Relaxed point defects in Cd2ZnS3 (Imm2)

Each is one defect in a periodic cell, named by the atoms that it adds and removes. Nearby atoms may have rearranged, and its site needn't be the most stable one. Unless it was free, the lattice is the bulk crystal's, which may come from another functional.

Sb in place of one S atom (Cd16S23SbZn8, charge +1), relaxed in r2SCAN:
48
Lattice="8.0262 0 -5.7425 -8.0262 0 -5.7425 0 12.1181 0" pbc="T T T"
S -1.991 4.104 -9.961
S 1.462 7.623 -9.356
Zn -2.226 6.086 -8.802
Cd -2.069 10.174 -8.664
Cd 2.038 1.798 -8.648
Cd -1.999 1.953 -8.62
Zn 2.467 5.63 -8.615
Cd 1.857 10.099 -8.531
Sb 0.023 6.456 -7.541
S -4.071 6 -7.335
S 4.234 5.964 -7.282
S -3.99 1.844 -7.074
S 0.035 1.934 -7.117
S 4.049 1.879 -7.136
S 3.918 10.238 -7.102
S -4.042 10.228 -7.039
S -0.135 10.365 -7.025
Cd -3.636 8.03 -6.002
Cd 0.285 4.092 -5.893
Cd 3.833 8.054 -5.878
Cd -3.864 3.992 -5.786
Zn 8.002 12.102 -5.751
Zn 3.985 0.011 -5.744
Zn -0.013 0.113 -5.693
Cd 4.056 3.951 -5.731
Cd -8.004 4.058 -5.738
Cd 7.885 7.991 -5.693
Zn -3.994 12.11 -5.674
Cd -0.026 8.316 -5.529
S 2 0.04 -4.457
S 5.995 0.014 -4.506
S -6.045 11.965 -4.494
S -2.005 0.064 -4.424
S -1.803 4.227 -4.35
S -5.908 3.938 -4.289
S 5.793 8.044 -4.3
S 2.09 4.167 -4.163
S -2.101 8.04 -4.067
S 2.022 8.039 -4.113
Cd -1.947 2.102 -2.917
Zn -1.872 6.032 -2.902
Zn 1.979 6.093 -2.871
Cd 2.018 1.996 -2.849
Cd 1.974 10.211 -2.836
Cd -2.039 10.254 -2.791
S 0.047 6.054 -1.558
S 0.011 1.902 -1.321
S -0.013 10.151 -1.273

Sb in place of one S atom (Cd16S23SbZn8, charge +3), relaxed in r2SCAN:
48
Lattice="8.0262 0 -5.7425 -8.0262 0 -5.7425 0 12.1181 0" pbc="T T T"
Zn -0.037 12.068 -11.445
S -2.002 4.113 -9.99
S 2.014 7.992 -10.028
S -1.991 7.961 -9.913
Zn 2.528 5.995 -9.203
Zn -2.557 6.007 -8.965
Cd 2.002 10.126 -8.65
Cd -2.089 10.196 -8.676
Cd -2.002 1.946 -8.63
Cd 1.977 1.896 -8.628
S -4.042 6.019 -7.277
S -0.047 10.56 -7.246
S -3.969 1.776 -7.086
S 3.981 1.857 -7.12
S -0.009 2.109 -7.091
S 3.425 6.022 -7.076
S -4.052 10.199 -7.123
S 3.932 10.224 -7.055
Sb 1.047 6.589 -6.476
Zn -0.056 0.247 -5.768
Cd -3.968 3.912 -5.849
Cd -4.019 8.086 -5.847
Zn 3.978 0.018 -5.73
Cd 3.925 3.849 -5.652
Cd 4.063 8.186 -5.693
Zn -4.022 12.068 -5.696
Cd 0.1 4.081 -5.583
Cd -0.212 9.019 -5.411
S 5.973 0.013 -4.509
S -6.041 12.077 -4.501
S -2.011 12.097 -4.478
S 1.941 12.054 -4.529
S -6.006 4.027 -4.315
S 1.861 7.682 -4.31
S -2.052 4.118 -4.194
S -2.092 8.012 -4.16
S 2.064 3.935 -3.972
Zn -1.473 6.047 -3.236
Cd -2.014 1.939 -2.865
Cd 1.996 1.75 -2.757
Zn 2.013 5.856 -2.75
Cd -2.084 10.235 -2.785
Cd 1.934 10.277 -2.797
S 0.024 6.013 -1.558
S -0.045 1.811 -1.318
S -0.051 10.157 -1.316
Cd -0.023 3.97 -0.075
Cd -0.024 8.007 -0.038

Sb in place of one S atom (Cd16S23SbZn8, charge +2, atomic moments summing to 0.6 μB), loosely relaxed in r2SCAN:
48
Lattice="8.0262 0 -5.7425 -8.0262 0 -5.7425 0 12.1181 0" pbc="T T T"
S -1.907 4.209 -9.874
S 1.439 7.616 -9.31
Zn -2.411 6.188 -8.837
Zn 2.553 5.66 -8.684
Cd -2.11 10.268 -8.658
Cd 2.078 1.819 -8.636
Cd -1.988 1.981 -8.625
Cd 1.878 10.149 -8.534
Sb 0.043 6.422 -7.57
S -4.127 6.044 -7.312
S 4.249 5.973 -7.265
S -3.98 1.85 -7.096
S 0.05 1.929 -7.138
S 4.075 1.921 -7.109
S -4.091 10.243 -7.074
S 3.928 10.265 -7.103
S -0.144 10.372 -7.06
Cd -3.7 8.084 -5.995
Cd 3.858 8.083 -5.899
Cd -3.859 3.983 -5.811
Cd 0.281 4.019 -5.831
Cd -7.969 4.074 -5.751
Zn -4.004 0.004 -5.692
Zn 3.989 0.041 -5.745
Zn -0.017 0.122 -5.696
Cd 4.119 3.977 -5.689
Cd 7.876 8.025 -5.722
Cd -0.159 8.426 -5.51
S 1.994 0.038 -4.477
S 6.007 0.063 -4.525
S -6.038 11.994 -4.496
S -2.011 0.068 -4.447
S -1.812 4.238 -4.356
S -5.889 3.947 -4.294
S 5.807 8.114 -4.278
S 2.119 4.162 -4.162
S 1.948 7.985 -4.235
S -2.171 8.04 -4.063
Cd -1.945 2.1 -2.925
Zn -1.868 6.031 -2.899
Zn 1.94 6.093 -2.898
Cd 1.949 10.172 -2.908
Cd 2.015 1.976 -2.846
Cd -2.036 10.281 -2.796
S 0.042 6.076 -1.559
S 0.009 1.926 -1.323
S -0.002 10.169 -1.293
Zn -0.008 0.003 -0.018

Sb in place of one S atom (Cd32S47SbZn16, charge -1), loosely relaxed in r2SCAN:
96
Lattice="8.0262 0 -11.4851 8.0262 0 11.4851 8.0262 -12.1181 0" pbc="T T T"
S 13.973 -7.999 -10.039
S 10.018 -4.145 -9.986
Zn 13.906 -6.053 -8.709
Cd 14.062 -10.105 -8.63
Cd 10.039 -1.99 -8.637
S 11.947 -6.058 -7.377
S 16.051 -10.288 -7.082
S 12.044 -10.199 -7.092
S 8.025 -1.967 -7.099
S 12.044 -1.918 -7.091
Cd 12.068 -8.022 -5.766
Cd 12.067 -4.094 -5.765
Zn 8.024 -0.062 -5.773
Cd 16.049 -8.127 -5.671
Cd 8.026 -4.107 -5.743
S 6.019 -0.036 -4.506
S 10.03 -0.036 -4.507
S 10.04 -7.962 -4.219
S 6.01 -4.154 -4.219
S 10.04 -4.156 -4.217
S 14.006 -8.02 -4.144
S 18.096 -8.021 -4.146
S 14.007 -4.095 -4.146
Cd 14.042 -10.204 -2.882
Cd 18.061 -10.205 -2.882
Cd 10.027 -10.122 -2.887
Zn 6.023 -6.057 -2.88
Zn 10.028 -6.06 -2.88
Zn 14.044 -6.057 -2.901
Cd 6.024 -1.995 -2.887
Cd 10.026 -1.995 -2.886
Cd 14.043 -1.911 -2.882
S 8.025 -6.058 -1.619
S 12.042 -6.058 -1.637
S 16.051 -6.058 -1.637
S 12.036 -10.249 -1.354
S 20.067 -10.248 -1.353
S 4.015 -1.869 -1.354
S 12.036 -1.868 -1.354
S 8.026 -10.199 -1.337
S 16.051 -10.236 -1.343
S 8.025 -1.918 -1.337
S 16.053 -1.881 -1.344
Cd 12.091 -8.061 -0.09
Cd 20.013 -8.06 -0.088
Cd 16.051 -8.045 -0.055
Cd 3.96 -4.056 -0.089
Cd 12.09 -4.056 -0.087
Cd 16.052 -4.071 -0.054
Zn 8.033 -12.104 0.005
Cd 8.024 -8.021 0.007
Cd 8.027 -4.095 0.007
Zn 4.013 0 0.024
Zn 8.019 -0.012 0.005
Zn 12.039 0.001 0.026
S 22.077 -12.114 1.268
S 2.007 0.001 1.272
S 6.018 0.001 1.272
S 10.027 -0.002 1.268
S 10.104 -8.004 1.444
S 5.947 -4.113 1.444
S 10.104 -4.118 1.447
S 14.059 -7.971 1.499
S 18.043 -7.971 1.501
S 14.06 -4.146 1.501
Cd 14.039 -10.126 2.848
Cd 18.065 -10.13 2.846
Zn 10.17 -6.064 2.776
Zn 14.086 -6.059 2.837
Zn 18.016 -6.058 2.836
Cd 14.039 -1.987 2.846
Cd 10.016 -10.106 2.858
Cd 6.035 -2.01 2.857
Cd 10.016 -2.011 2.855
Sb 8.025 -6.057 4.107
S 12.13 -6.058 4.108
S 16.051 -6.058 4.117
S 12.034 -10.199 4.394
S 16.052 -10.15 4.386
S 12.034 -1.917 4.393
S 8.026 -1.829 4.403
Zn 16.053 -12.055 5.712
Cd 12.009 -8.022 5.719
Cd 16.05 -8.01 5.742
Cd 12.009 -4.094 5.719
Zn 4.012 0.001 5.717
Zn 12.038 0.001 5.716
Cd 8.027 -3.989 5.813
S 14.047 -12.08 6.978
S 18.058 -12.08 6.979
S 14.036 -7.961 7.268
S 10.071 -4.097 7.34
Cd 14.051 -10.121 8.598
Zn 10.033 -6.059 8.585
Cd 10.035 -1.913 8.602
S 12.035 -6.059 9.848

Sb in place of one S atom (Cd32S47SbZn16, atomic moments summing to 0.6 μB), relaxed in r2SCAN:
96
Lattice="8.0262 0 -11.4851 8.0262 0 11.4851 8.0262 -12.1181 0" pbc="T T T"
Zn 16.051 -12.116 -11.468
S 13.998 -7.968 -9.971
S 10.019 -4.151 -9.968
Cd 14.031 -10.13 -8.632
Zn 13.801 -6.059 -8.624
Cd 10.032 -1.99 -8.623
S 11.893 -6.059 -7.323
S 16.052 -10.365 -7.124
S 12.037 -10.207 -7.075
S 8.026 -1.979 -7.081
S 12.037 -1.912 -7.075
Cd 16.054 -8.28 -5.722
Cd 12.033 -8.045 -5.738
Cd 8.027 -4.111 -5.724
Cd 12.034 -4.074 -5.737
Zn 8.031 -0.094 -5.737
S 6.024 -0.023 -4.482
S 10.034 -0.023 -4.478
S 10.03 -7.966 -4.183
S 14.035 -7.999 -4.19
S 18.069 -7.998 -4.187
S 6.022 -4.152 -4.183
S 10.031 -4.154 -4.182
S 14.036 -4.121 -4.189
Cd 14.037 -10.17 -2.871
Cd 18.068 -10.171 -2.871
Cd 10.021 -10.135 -2.861
Zn 14.059 -6.061 -2.897
Cd 6.032 -1.983 -2.862
Cd 10.021 -1.985 -2.862
Cd 14.038 -1.949 -2.872
Zn 6.022 -6.057 -2.849
Zn 10.03 -6.061 -2.849
S 8.026 -6.059 -1.586
S 12.058 -6.059 -1.625
S 16.052 -6.059 -1.623
S 8.026 -10.198 -1.303
S 12.035 -10.228 -1.334
S 16.052 -10.229 -1.341
S 20.069 -10.23 -1.336
S 4.017 -1.888 -1.334
S 8.026 -1.92 -1.303
S 12.035 -1.89 -1.336
S 16.052 -1.889 -1.341
Cd 8.025 -8.022 0.026
Cd 12.07 -8.046 -0.046
Cd 16.051 -8.046 -0.038
Cd 20.034 -8.047 -0.049
Cd 3.982 -4.072 -0.048
Cd 8.026 -4.096 0.026
Cd 12.07 -4.071 -0.048
Cd 16.053 -4.072 -0.038
Zn 4.013 0 0.018
Zn 8.027 -0.002 0.017
Zn 12.039 -0.001 0.015
S 14.044 -12.11 1.271
S 18.063 -12.11 1.27
S 2.008 -0.008 1.27
S 14.042 -0.008 1.27
S 10.078 -7.968 1.516
S 14.059 -7.966 1.518
S 18.045 -7.968 1.515
S 10.079 -4.15 1.515
S 5.972 -4.149 1.514
S 14.059 -4.15 1.515
Zn 14.111 -6.057 2.845
Zn 17.993 -6.061 2.845
Cd 10.046 -10.13 2.855
Cd 14.046 -10.128 2.862
Cd 18.058 -10.128 2.861
Zn 10.279 -6.058 2.862
Cd 6.005 -1.988 2.854
Cd 10.047 -1.988 2.854
Cd 14.046 -1.99 2.861
S 16.052 -6.059 4.138
Sb 8.024 -6.058 4.164
S 12.185 -6.059 4.163
S 12.041 -10.206 4.41
S 16.052 -10.139 4.404
S 12.041 -1.911 4.41
S 8.026 -1.752 4.361
Zn 16.047 -12.024 5.749
Cd 12.044 -8.045 5.749
Cd 12.045 -4.073 5.748
Zn 4.013 0 5.738
Zn 12.039 0 5.74
Cd 16.051 -8.007 5.761
Cd 8.028 -3.838 5.764
S 14.044 -12.095 7.007
S 18.054 -12.095 7.003
S 14.048 -7.964 7.303
S 10.044 -4.118 7.297
Cd 14.058 -10.134 8.624
Zn 10.019 -6.057 8.589
Cd 10.042 -1.947 8.615
S 12.02 -6.059 9.859
